Relaxed point defects in Y7ScO12 (C2/c)

Each is one defect in a periodic cell, named by the atoms that it adds and removes. Nearby atoms may have rearranged, and its site needn't be the most stable one. Unless it was free, the lattice is the bulk crystal's, which may come from another functional.

Sc in place of one O atom (O47Sc5Y28, charge -1), loosely relaxed in r2SCAN:
80
Lattice="-7.4133 0 7.4506 0 -10.5176 0 7.42 0 7.4553" pbc="T T T"
Sc 0.001 -4.923 0.068
O 0.228 -8.948 1.651
Y -1.886 -2.95 1.918
O -0.326 -1.318 1.89
O 0.062 -4.093 2.008
O -2.06 -6.562 3.403
Y 0.289 -10.466 3.542
O 2.08 -1.445 3.514
Y 3.717 -5.223 3.743
Y -3.666 -0.066 3.701
O -1.67 -9.427 3.765
O 1.765 -6.284 3.762
Y -0.238 -5.299 3.867
O -2.078 -3.796 3.971
O 2.052 -9.211 4.099
Y 5.3 -2.605 5.332
O -3.936 -9.192 5.385
Y -2.092 -7.847 5.364
O -3.473 -1.486 5.443
O 3.975 -6.705 5.46
O -0.094 -0.975 5.458
Y 1.863 -7.561 5.634
O -3.66 -6.191 5.612
O 0.315 -3.881 5.593
O 3.396 -3.878 5.566
Y -5.542 -2.321 5.586
Y 1.836 -2.256 5.603
O -0.226 -6.733 5.706
O 3.777 -0.986 5.714
Y -1.615 -2.641 5.836
O 1.624 -9.204 7.133
Y -3.496 -10.45 7.228
O -1.637 -9.082 7.182
O -5.667 -3.911 7.17
Y 4.002 -5.263 7.264
O 5.724 -3.705 7.252
O 5.381 -9.389 7.366
Y 0.037 -5.257 7.415
O -2.014 -4.246 7.366
Sc -0.066 -0.023 7.436
Sc -7.118 -7.628 7.527
O 2.051 -6.316 7.525
O -5.437 -1.058 7.539
Y 7.324 -0.137 7.478
Y 3.39 -10.488 7.649
Y -3.986 -5.347 7.652
O 1.597 -1.459 7.693
O 5.849 -6.567 7.806
O -1.718 -1.351 7.754
Y 1.498 -7.961 9.107
O -0.336 -6.645 9.078
Y -5.744 -2.596 9.12
O 3.645 -4.24 9.21
O 0.247 -3.831 9.176
O -3.694 -9.666 9.298
O -0.019 -9.731 9.334
Y -1.831 -2.964 9.302
O 4.001 -1.359 9.322
Y -1.801 -8.306 9.379
Y 5.403 -8.178 9.379
O -3.344 -6.647 9.441
O 3.405 -9.077 9.482
O -3.917 -3.785 9.481
Y 2.074 -2.653 9.558
Y -5.136 -7.911 9.695
O 2.21 -6.532 10.69
Y 0.261 -5.358 10.946
O -2.006 -1.374 10.861
O 1.716 -1.055 11.114
Sc 3.704 -5.198 11.175
Sc -3.679 -0.08 11.174
O -1.649 -4.242 11.308
Y -0.204 -10.468 11.421
O -2.158 -9.228 11.486
O 2.006 -3.918 11.516
Y 1.981 -7.666 12.639
Y -1.665 -7.88 13.046
O 0.2 -6.279 13.246
O -0.233 -1.492 13.184
O 0.368 -9.12 13.377

Sc in place of one O atom (O47Sc5Y28, charge -3, atomic moments summing to 2.9 μB), loosely relaxed in r2SCAN:
80
Lattice="-7.4133 0 7.4506 0 -10.5176 0 7.42 0 7.4553" pbc="T T T"
Y -0.037 -0.086 0.043
Y 1.658 -2.632 1.677
O 0.209 -9.021 1.772
Y -1.883 -2.946 1.911
O -0.313 -1.356 1.886
O 0.052 -4.141 1.998
O -2.023 -6.557 3.402
Y 0.258 -10.48 3.542
O 2.077 -1.461 3.513
O 1.767 -6.299 3.726
O -1.711 -9.443 3.801
Y -0.227 -5.288 3.881
O -2.073 -3.794 3.972
O 2.029 -9.235 4.131
Y -2.082 -7.86 5.363
O -3.492 -1.464 5.435
O -3.9 -9.17 5.484
O 3.894 -6.727 5.516
O 3.412 -3.889 5.533
O -0.087 -0.982 5.478
Y 1.855 -7.57 5.639
O -3.651 -6.209 5.617
O 0.315 -3.872 5.593
Y -5.547 -2.336 5.587
Y 1.85 -2.261 5.598
O -0.224 -6.721 5.704
O 3.773 -0.988 5.713
Y -1.623 -2.611 5.819
O 1.633 -9.213 7.147
Y -3.474 -10.45 7.247
O -1.616 -9.068 7.193
O -5.68 -3.912 7.17
O 5.713 -3.693 7.247
Y 3.984 -5.273 7.26
O -2.014 -4.217 7.344
O 5.427 -9.431 7.4
Y 0.034 -5.256 7.417
Sc -7.104 -7.648 7.523
O 2.025 -6.299 7.535
Sc 7.391 -4.985 7.459
Sc -0.058 -0.003 7.452
Y -3.985 -5.31 7.634
O -5.403 -1.086 7.563
Y 3.438 -10.482 7.652
O 1.615 -1.467 7.692
O -1.715 -1.343 7.749
O 5.799 -6.544 7.751
Y 1.519 -7.99 9.143
O -0.326 -6.651 9.053
O 3.654 -4.247 9.219
O 0.239 -3.825 9.156
O -0.038 -9.726 9.34
O -3.693 -9.647 9.311
O -3.405 -6.662 9.321
Y -1.837 -2.944 9.309
O 3.99 -1.35 9.349
O 3.459 -9.052 9.41
Y 5.476 -8.19 9.357
Y -1.81 -8.257 9.458
O -3.907 -3.813 9.475
Y 2.076 -2.671 9.563
Y -5.183 -7.961 9.679
O 2.21 -6.528 10.687
O -2.044 -1.365 10.848
Y 0.205 -5.392 10.939
O 1.678 -1.146 11.104
Y 3.612 -10.481 11.161
Y -3.589 -5.324 11.182
Sc 3.703 -5.209 11.167
Sc -3.664 -0.067 11.192
O -1.633 -4.149 11.283
Y -0.157 -10.409 11.454
O -2.147 -9.247 11.523
O 2.03 -3.938 11.53
Y 1.959 -7.657 12.642
Y -2.103 -2.583 12.776
Y -1.603 -7.755 13.009
O 0.179 -6.208 13.15
O -0.221 -1.475 13.204
O 0.328 -9.105 13.317

Sc in place of one O atom (O47Sc5Y28, charge +2, atomic moments summing to 0.7 μB), relaxed in r2SCAN:
80
Lattice="-7.4133 0 7.4506 0 -10.5176 0 7.42 0 7.4553" pbc="T T T"
O 0.275 -8.892 1.618
Y -1.859 -2.968 1.917
O -0.299 -1.325 1.865
O 0.08 -4.189 1.964
O -2.033 -6.557 3.412
Y 0.318 -10.472 3.537
O 2.122 -1.423 3.495
O 1.729 -6.298 3.671
Sc -3.667 -5.193 3.71
Y 3.702 -5.202 3.725
Y -3.642 -0.064 3.713
O -1.641 -9.429 3.757
Y -0.242 -5.259 3.929
O -2.063 -3.8 3.986
O 2.094 -9.196 4.079
Y 5.295 -2.601 5.33
O -3.924 -9.182 5.438
Y -2.04 -7.868 5.355
O 3.934 -6.69 5.44
O -3.438 -1.487 5.45
O -0.049 -0.937 5.475
Y 1.839 -7.546 5.606
O 0.342 -3.87 5.64
O 3.402 -3.863 5.555
Y -5.508 -2.315 5.578
Y 1.863 -2.228 5.606
O -0.222 -6.704 5.742
O -3.613 -6.212 5.66
O 3.807 -0.931 5.694
Y -1.567 -2.614 5.846
O 1.665 -9.179 7.121
O -5.681 -3.924 7.145
Y -3.436 -10.515 7.222
O -1.599 -9.089 7.186
Y 3.997 -5.24 7.243
O 5.744 -3.716 7.232
O 5.41 -9.36 7.361
O -1.986 -4.213 7.382
Sc -7.18 -7.676 7.461
O 2.044 -6.3 7.522
Y 0.032 -5.239 7.458
Sc 7.394 -4.926 7.466
O -5.421 -1.049 7.527
Y 7.354 -0.161 7.454
Sc 0.005 -0.013 7.451
Y 3.414 -10.49 7.666
Y -3.927 -5.255 7.66
O 1.631 -1.428 7.704
O 5.864 -6.569 7.8
O -1.65 -1.328 7.775
Y 1.585 -7.897 9.031
Y -5.748 -2.602 9.108
O 3.676 -4.278 9.224
O 0.271 -3.801 9.195
O -3.692 -9.628 9.26
Y -1.8 -8.297 9.268
O -0.298 -6.638 9.28
Y -1.813 -2.946 9.312
O 4.042 -1.362 9.332
O 0.084 -9.58 9.413
Y 5.408 -8.173 9.404
O -3.349 -6.63 9.38
O 3.419 -9.065 9.5
O -3.91 -3.769 9.463
Y 2.121 -2.64 9.551
Y -5.109 -7.933 9.689
O 2.159 -6.621 10.8
O -1.986 -1.341 10.864
Y 0.304 -5.245 10.979
O 1.738 -1.052 11.11
Sc -3.673 -0.06 11.164
O -1.66 -4.232 11.3
O -2.034 -9.122 11.381
Y -0.227 -0.04 11.389
O 2.061 -3.923 11.508
Y 2.076 -7.574 12.753
Y -1.781 -7.932 13.104
O 0.083 -6.35 13.087
O 0.346 -9.083 13.241
O -0.218 -1.494 13.175

Sc in place of one O atom (O47Sc5Y28, charge +4, atomic moments summing to 0.4 μB), relaxed in r2SCAN:
80
Lattice="-7.4133 0 7.4506 0 -10.5176 0 7.42 0 7.4553" pbc="T T T"
O 0.27 -9.012 1.721
O -0.219 -1.264 1.802
Y -1.854 -8.382 1.874
O -0.094 -4.329 2.01
O -1.97 -6.464 3.374
O 2.082 -1.392 3.487
Y 0.324 -10.435 3.552
Sc 3.715 -10.49 3.732
O 1.76 -6.289 3.669
O -1.71 -9.44 3.83
O 2.071 -9.146 4.055
Y -0.011 -5.241 4.148
Y 5.291 -2.561 5.345
Y -2.086 -7.888 5.397
O 3.337 -3.831 5.442
O -3.437 -1.487 5.425
O 3.955 -6.704 5.455
O -0.041 -0.87 5.535
O -4.024 -9.126 5.583
Y 1.864 -7.6 5.609
Y -5.575 -7.55 5.621
Y -5.557 -2.282 5.608
Y 1.855 -2.148 5.606
O -3.644 -6.213 5.683
O 0.302 -3.805 5.705
O 3.772 -0.921 5.713
Y 5.79 -7.915 5.824
O -0.227 -6.713 5.751
Y -1.553 -2.475 5.945
Y 3.779 -5.202 7.022
O -5.753 -3.907 7.149
O 1.648 -9.145 7.16
O -1.616 -9.049 7.217
Y -3.413 -10.511 7.263
O 5.7 -3.878 7.303
Y -7.313 -10.446 7.419
O 5.43 -9.485 7.4
O -2.021 -4.143 7.37
Sc 0.01 -10.471 7.497
O 1.972 -6.262 7.544
Y -0.056 -5.244 7.519
O -5.359 -1.067 7.539
Y 3.382 -10.443 7.665
O -5.806 -6.648 7.679
Y -3.946 -5.215 7.686
O 1.627 -1.405 7.74
O 5.683 -6.605 7.847
O -1.642 -1.289 7.805
Y 1.57 -7.892 9.085
Y -5.762 -2.584 9.102
Y 5.593 -2.556 9.117
O -3.771 -9.548 9.229
O 0.245 -3.767 9.191
Y -1.854 -8.278 9.334
O -3.379 -6.62 9.332
O -0.336 -6.619 9.292
Sc 5.581 -5.295 9.269
Y -1.855 -2.899 9.34
O 0.068 -9.543 9.44
O 3.812 -4.361 9.35
O 3.955 -1.293 9.381
O 3.442 -9.017 9.497
O -3.948 -3.769 9.462
Y -5.279 -7.89 9.555
Y 2.076 -2.6 9.586
Y 0.203 -5.23 10.948
O -2.053 -1.315 10.886
O 2.04 -6.701 10.977
Y -3.642 -5.254 11.117
O 1.68 -1.072 11.128
Y 3.653 -10.471 11.235
Sc 3.442 -5.342 11.33
O -1.693 -4.162 11.281
Y -0.291 -0.015 11.404
O -2.091 -9.071 11.45
O 2.01 -3.943 11.53
O -0.091 -6.218 12.951
O 0.313 -9.123 13.076
O -0.248 -1.477 13.253
Sc 0.171 -5.235 14.691

Sc in place of one O atom (O47Sc5Y28, charge -2, atomic moments summing to 0.4 μB), loosely relaxed in r2SCAN:
80
Lattice="-7.4133 0 7.4506 0 -10.5176 0 7.42 0 7.4553" pbc="T T T"
Sc -0.011 -4.918 0.061
O 0.228 -8.946 1.653
Y -1.897 -2.931 1.93
O -0.322 -1.316 1.882
O 0.055 -4.087 2.01
O -2.044 -6.56 3.398
Y 0.267 -10.466 3.543
O 2.073 -1.442 3.513
O -1.689 -9.423 3.757
O 1.784 -6.279 3.766
Y -0.226 -5.295 3.865
O -2.081 -3.801 3.973
O 2.028 -9.211 4.106
Y -2.075 -7.855 5.363
O -3.495 -1.47 5.434
O -3.879 -9.18 5.451
O 3.938 -6.72 5.507
O -0.097 -0.974 5.459
O -3.647 -6.203 5.612
O 0.307 -3.876 5.59
O 3.407 -3.884 5.553
Y -5.543 -2.341 5.582
Y 1.836 -2.264 5.595
Y 1.857 -7.562 5.651
O -0.219 -6.725 5.699
O 3.766 -0.992 5.706
Y -1.629 -2.625 5.824
O 1.622 -9.218 7.135
Y -3.482 -10.445 7.241
O -1.62 -9.072 7.195
O -5.671 -3.912 7.181
Y 3.992 -5.259 7.268
O 5.714 -3.688 7.26
O 5.398 -9.417 7.358
Y 0.032 -5.261 7.416
O -2.024 -4.236 7.353
Sc -0.068 -0.016 7.442
Sc -7.104 -7.602 7.52
O 2.045 -6.301 7.531
O -5.425 -1.067 7.549
Y 7.342 -0.119 7.479
Y 3.407 -10.494 7.639
Y -3.993 -5.344 7.637
O 1.595 -1.474 7.685
O -1.719 -1.352 7.748
O 5.841 -6.561 7.791
Y 1.512 -7.998 9.137
O -0.32 -6.659 9.054
Y -5.738 -2.603 9.129
O 3.655 -4.248 9.219
O 0.235 -3.843 9.166
O -3.693 -9.654 9.31
O -0.036 -9.733 9.336
Y -1.831 -2.955 9.304
O 3.975 -1.353 9.33
O 3.453 -9.058 9.402
Y -1.801 -8.274 9.428
Y 5.425 -8.18 9.362
O -3.376 -6.653 9.383
O -3.909 -3.801 9.489
Y 2.065 -2.684 9.554
Y -5.142 -7.92 9.703
O 2.204 -6.541 10.693
O -2.032 -1.374 10.849
Y 0.218 -5.39 10.947
Y 3.62 -10.506 11.149
O 1.679 -1.159 11.1
Y -3.616 -5.277 11.197
Sc 3.7 -5.211 11.178
Sc -3.665 -0.082 11.177
O -1.627 -4.182 11.311
Y -0.14 -10.43 11.43
O -2.149 -9.253 11.512
O 2.011 -3.952 11.532
Y 1.988 -7.697 12.619
Y -2.105 -2.581 12.778
Y -1.664 -7.837 13.015
O -0.223 -1.476 13.195
O 0.232 -6.262 13.257
O 0.351 -9.093 13.374

Sc in place of one O atom (O47Sc5Y28, charge -4, atomic moments summing to 2.3 μB), loosely relaxed in r2SCAN:
80
Lattice="-7.4133 0 7.4506 0 -10.5176 0 7.42 0 7.4553" pbc="T T T"
Sc -0.027 -4.987 0.05
O 0.226 -9.076 1.726
Y 1.67 -2.629 1.682
Y -1.894 -2.934 1.917
O -0.317 -1.351 1.889
O 0.044 -4.085 2.009
Y 2.212 -7.923 2.225
O -2.065 -6.555 3.405
Y 0.263 -10.479 3.537
O 2.075 -1.459 3.518
O -1.691 -9.428 3.793
O 1.8 -6.269 3.78
Y -0.218 -5.33 3.82
O -2.081 -3.794 3.966
O 2.02 -9.225 4.127
O -3.883 -9.177 5.45
Y -2.091 -7.849 5.362
O -3.494 -1.464 5.427
O 3.902 -6.732 5.532
O 3.418 -3.884 5.547
O -0.093 -0.987 5.473
Y 1.863 -7.564 5.645
O -3.654 -6.183 5.609
O 0.313 -3.877 5.581
Y -5.543 -2.344 5.583
Y 1.844 -2.267 5.598
O -0.226 -6.728 5.691
O 3.769 -0.99 5.716
Y -1.63 -2.622 5.814
Y -3.497 -10.414 7.248
O 1.628 -9.213 7.151
O -1.613 -9.071 7.184
O -5.686 -3.921 7.179
Y 3.986 -5.275 7.265
O -2.024 -4.225 7.343
O 5.708 -3.685 7.259
O 5.432 -9.443 7.398
Y 0.027 -5.258 7.402
Sc -0.072 -0.003 7.447
Sc -7.088 -7.669 7.529
O 2.022 -6.295 7.537
Y 7.374 -0.114 7.492
Y 3.439 -10.469 7.648
Y -4.005 -5.35 7.64
O -5.4 -1.099 7.559
O 5.797 -6.545 7.727
O 1.609 -1.469 7.687
O -1.723 -1.345 7.747
O -0.337 -6.653 9.035
O 0.234 -3.832 9.148
Y 1.512 -7.994 9.158
O 3.644 -4.236 9.216
O -3.687 -9.653 9.324
O -0.043 -9.739 9.337
Y -1.84 -2.947 9.306
O 3.978 -1.343 9.336
O 3.478 -9.033 9.4
Y 5.517 -8.175 9.354
O -3.399 -6.656 9.361
Y -1.81 -8.254 9.479
O -3.904 -3.813 9.486
Y 2.064 -2.673 9.558
O 2.209 -6.524 10.679
O -2.051 -1.367 10.847
Y 0.202 -5.414 10.947
Y 3.615 -10.476 11.146
O 1.68 -1.152 11.1
Y -3.577 -5.324 11.199
Sc 3.696 -5.209 11.169
Sc -3.665 -0.059 11.189
O -1.621 -4.14 11.289
Y -0.15 -10.393 11.454
O -2.155 -9.252 11.543
O 2.016 -3.937 11.527
Y 1.964 -7.675 12.643
Y -2.102 -2.579 12.779
Y -1.578 -7.742 13
O 0.211 -6.208 13.184
O -0.215 -1.486 13.192
O 0.344 -9.118 13.335

One O vacancy (O95Sc8Y56, charge +2), relaxed in r2SCAN:
159
Lattice="-14.8333 0 -0.0047 -7.4133 10.5176 7.4506 7.4133 10.5176 -7.4506" pbc="T T T"
Y 3.43 10.539 -7.227
O -7.108 12.098 -5.815
O -3.762 11.421 -5.662
O -7.744 9.165 -5.646
Y -1.853 12.731 -5.614
Y 5.549 12.857 -5.587
O 4.025 9.138 -5.538
O 0.05 11.467 -5.485
O 3.461 12.002 -5.438
Y 2.116 7.879 -5.348
Y -5.251 13.003 -5.178
O -5.337 9.087 -3.977
O -2.043 9.175 -4.042
Y -7.156 10.519 -3.957
O 2.068 14.337 -3.978
O -9.476 14.448 -4.049
O 1.698 9.446 -3.789
O -5.725 14.702 -3.817
Sc -3.681 10.473 -3.712
Y 3.706 10.519 -3.728
O -9.101 11.585 -3.685
Sc 3.687 15.769 -3.716
O -1.685 6.284 -3.614
Y -7.696 5.237 -3.499
O -9.516 6.688 -3.474
Y -0.273 10.496 -3.493
O -2.091 11.952 -3.486
Y -7.712 15.746 -3.497
O 2.052 6.571 -3.399
O -5.367 11.827 -3.374
Y -2.14 7.922 -2.129
Y -9.541 13.156 -2.106
O -3.456 3.782 -1.998
O -10.887 9.032 -2.02
O -7.481 9.582 -1.984
O -3.463 14.306 -2.047
O -0.07 14.82 -1.955
Y -5.562 2.924 -1.863
O -4.039 6.64 -1.909
Y 1.853 8.185 -1.866
Y -5.567 8.29 -1.863
O -11.444 11.888 -1.918
Y 1.848 13.538 -1.856
O -4.03 17.145 -1.944
O 0.102 4.287 -1.823
O -7.097 6.646 -1.824
O -3.646 9.569 -1.769
O 0.313 11.883 -1.804
Y -5.571 13.482 -1.837
O -11.069 14.819 -1.768
O -7.095 17.145 -1.816
O -7.667 3.78 -1.701
O -11.16 4.239 -1.712
O -0.247 9.011 -1.707
O -7.669 14.301 -1.711
Y -1.578 2.65 -1.608
Y -8.993 7.935 -1.65
Y -1.597 13.153 -1.619
Y -9.001 18.409 -1.612
O -5.758 1.32 -0.314
O -13.172 6.469 -0.302
O -5.755 11.849 -0.335
O -9.047 11.95 -0.253
O -13.173 17.104 -0.316
O -1.633 17.21 -0.254
O -9.045 1.407 -0.25
Y -3.493 5.247 -0.222
O -1.685 6.76 -0.243
Y -10.853 10.493 -0.224
Y -3.424 15.755 -0.235
O -2.002 1.089 -0.077
O -9.395 6.353 -0.101
O -2.015 11.568 -0.068
O -9.424 16.826 -0.067
Y -7.39 5.264 -0.006
Sc -0.204 5.461 -0.033
Y -14.842 10.501 0.006
Sc -7.424 10.524 -0.004
Sc -14.832 15.772 -0.002
Y -7.423 15.775 0.005
Sc -7.409 21.016 0.003
O -5.416 4.19 0.084
O -12.823 9.406 0.079
O -5.405 14.72 0.067
O -12.827 19.977 0.075
Y -11.265 5.392 0.175
O -5.802 9.087 0.247
Y -3.992 10.536 0.226
Y -11.407 15.788 0.224
O -1.661 3.989 0.317
O -9.071 9.194 0.304
O -13.216 14.341 0.253
O -1.673 14.443 0.324
O -5.787 19.595 0.257
O -9.076 19.687 0.329
Y -5.833 2.605 1.627
Y -13.238 7.869 1.641
Y -5.838 13.114 1.579
Y -13.239 18.388 1.62
O -10.959 3.846 1.725
O -7.17 6.731 1.71
O -14.592 11.981 1.709
O -7.166 17.237 1.734
O -7.775 3.88 1.804
O -3.783 6.216 1.772
O -15.151 9.117 1.828
O -11.188 11.457 1.768
O -7.732 14.395 1.833
O -3.766 16.723 1.766
O -14.803 6.185 1.927
Y -16.723 7.514 1.919
Y -9.237 7.61 1.874
O -3.4 9.136 1.912
Y -9.277 12.748 1.866
Y -1.862 12.83 1.87
O -10.811 14.391 1.915
Y -1.85 18.013 1.852
Y -9.269 18.076 1.864
O -11.336 6.75 1.992
O -7.357 11.46 1.952
O -3.969 11.985 2.027
O -14.776 16.734 1.964
O -11.369 17.25 2.024
Y -5.318 7.878 2.108
Y -12.721 13.125 2.1
O -9.457 9.193 3.408
O -5.317 14.338 3.405
O -16.898 14.443 3.436
Y -7.144 5.271 3.506
O -12.744 9.072 3.474
Y -14.549 10.531 3.505
Y -7.137 15.806 3.506
Y -11.131 5.279 3.713
O -5.718 9.46 3.652
Y -18.521 10.486 3.717
Sc -11.124 10.521 3.732
O -13.141 14.705 3.654
Y -11.135 15.763 3.726
Sc -3.687 15.805 3.689
O -9.122 6.312 3.793
O -16.521 11.574 3.808
Y -7.698 10.491 3.941
O -5.381 6.583 4.048
O -16.919 6.685 3.988
O -12.784 11.837 4.049
O -9.492 11.96 3.99
Y -9.531 7.902 5.347
Y -5.512 13.453 5.335
O -18.288 9.023 5.44
Y -16.929 13.134 5.36
O -14.891 9.561 5.496
O -18.845 11.863 5.522
Y -5.563 8.194 5.589
Y -12.978 8.282 5.591
O -7.082 11.903 5.62
O -7.664 9.049 5.742
O -11.057 9.562 5.691
Y -18.255 10.467 7.226
Y -7.408 10.513 7.434

One interstitial O atom (O97Sc8Y56, charge -2), relaxed in r2SCAN:
161
Lattice="-14.8333 0 -0.0047 -7.4133 10.5176 7.4506 7.4133 10.5176 -7.4506" pbc="T T T"
Sc 0.046 10.524 -7.446
Y 3.611 10.403 -7.202
O -3.769 11.468 -5.686
O -7.195 11.97 -5.739
Y -1.849 12.75 -5.597
Y -9.261 12.861 -5.587
O -7.633 9.11 -5.471
O 0.068 11.464 -5.483
O 3.482 11.974 -5.42
Y -5.315 13.121 -5.36
Y 2.116 7.886 -5.307
O 3.946 9.112 -5.274
O -5.275 9.093 -3.953
O -2.039 9.187 -4.043
O 2.106 14.338 -3.988
O -9.451 14.469 -4.037
Y -7.127 10.558 -3.927
O -5.722 14.72 -3.809
Sc -11.094 5.291 -3.748
Y -3.71 5.265 -3.722
O 1.656 9.467 -3.746
Y -11.148 10.544 -3.68
Sc -3.702 10.522 -3.723
O -1.689 6.317 -3.638
O -9.109 11.601 -3.62
Y -7.712 5.275 -3.537
O -9.512 6.69 -3.468
Y -0.285 10.499 -3.49
O -2.077 11.957 -3.479
Y -7.69 15.77 -3.498
O 2.05 6.587 -3.391
O -5.345 11.862 -3.403
Y -2.113 7.907 -2.102
Y -9.525 13.172 -2.094
O -3.463 3.802 -2.021
O -0.038 4.332 -1.956
O -10.888 9.044 -1.972
O -3.452 14.298 -2.024
O -0.044 14.786 -1.984
Y -5.558 2.933 -1.862
Y -12.984 3.009 -1.86
O -4.022 6.65 -1.906
Y -12.979 8.206 -1.852
Y -5.556 8.295 -1.863
O -7.471 9.568 -1.945
O -11.435 11.924 -1.854
Y -5.548 13.47 -1.869
Y -12.968 13.55 -1.871
O -4.03 17.181 -1.89
O -11.058 4.307 -1.764
O -7.088 6.648 -1.821
O -3.629 9.574 -1.754
O 0.332 11.893 -1.812
O -11.053 14.845 -1.775
O -7.099 17.161 -1.815
O -7.66 3.793 -1.723
O -0.255 9.042 -1.689
O -7.653 14.31 -1.709
Y -1.578 2.67 -1.642
Y -9.012 7.898 -1.634
Y -1.58 13.154 -1.623
Y -8.994 18.433 -1.618
O -1.558 17.003 -0.355
O -5.753 1.326 -0.328
O -9.04 1.436 -0.253
O -13.156 6.588 -0.318
O -1.615 6.71 -0.254
O -5.74 11.848 -0.333
O -9.02 11.95 -0.256
O -13.134 17.095 -0.326
Y -3.418 5.245 -0.228
Y -10.833 10.499 -0.21
Y -3.4 15.74 -0.23
O -2.045 1.247 -0.082
O -9.422 6.32 -0.072
O -2.005 11.56 -0.081
O -9.415 16.84 -0.08
Sc -14.825 5.266 -0.005
Y -7.409 5.259 -0.007
Y -14.826 10.521 -0.002
Sc -7.41 10.514 -0.002
Sc -14.822 15.756 -0.01
Y -7.398 15.788 0
O -2.044 19.581 -0.003
Y -0.23 20.865 0.001
O -5.391 4.205 0.073
O -12.819 9.464 0.085
O -5.402 14.711 0.072
O -12.847 19.956 0.073
Y -11.392 5.274 0.228
Y -3.979 10.539 0.225
O -13.17 14.323 0.236
Y -11.39 15.797 0.222
O -13.204 3.828 0.25
O -1.642 3.986 0.335
O -5.776 9.086 0.251
O -9.063 9.193 0.334
O -1.647 14.384 0.319
O -5.759 19.583 0.262
O -9.08 19.707 0.324
Y -5.792 2.584 1.599
Y -13.243 7.876 1.616
Y -5.813 13.138 1.614
Y -13.214 18.396 1.634
O -7.155 6.739 1.703
O -11.19 11.504 1.736
O -14.582 11.999 1.7
O -3.765 16.739 1.737
O -7.174 17.246 1.719
Y -1.855 18.132 1.68
O -7.722 3.871 1.803
O -3.756 6.213 1.758
O -15.16 9.143 1.8
O -7.725 14.401 1.81
O -10.801 3.877 1.914
Y -16.677 7.491 1.857
Y -9.261 7.582 1.901
O -3.365 9.138 1.899
O -7.336 11.481 1.94
Y -16.681 12.824 1.858
Y -9.263 12.758 1.857
O -10.79 14.409 1.921
O -14.77 16.732 1.922
Y -9.257 18.094 1.866
O -14.764 6.214 1.961
O -11.367 6.742 2.013
O -3.946 11.995 2.012
O -11.345 17.253 2.017
Y -5.284 7.876 2.098
Y -12.712 13.147 2.096
O -12.781 9.09 3.425
O -9.469 9.214 3.412
O -16.873 14.446 3.393
Y -7.139 5.28 3.497
Y -14.548 10.544 3.489
O -5.331 14.336 3.474
Y -7.121 15.797 3.503
O -5.665 9.48 3.597
O -13.132 14.74 3.637
Y -11.1 5.292 3.741
Sc -3.704 5.26 3.721
Y -18.52 10.519 3.717
Sc -11.132 10.531 3.707
O -9.103 6.31 3.799
O -16.516 11.587 3.805
Y -7.664 10.505 3.927
O -5.356 6.582 4.029
O -16.911 6.707 3.976
O -12.812 11.875 4.012
O -9.487 11.976 3.951
Y -16.943 13.171 5.348
O -18.263 9.06 5.429
Y -9.53 8.02 5.501
O -14.89 9.581 5.489
O -18.85 11.898 5.53
Y -20.356 8.195 5.575
Y -12.974 8.314 5.571
O -7.532 9.006 5.576
O -11.213 9.687 5.559
O -7.117 11.888 5.626
Y -18.28 10.498 7.227
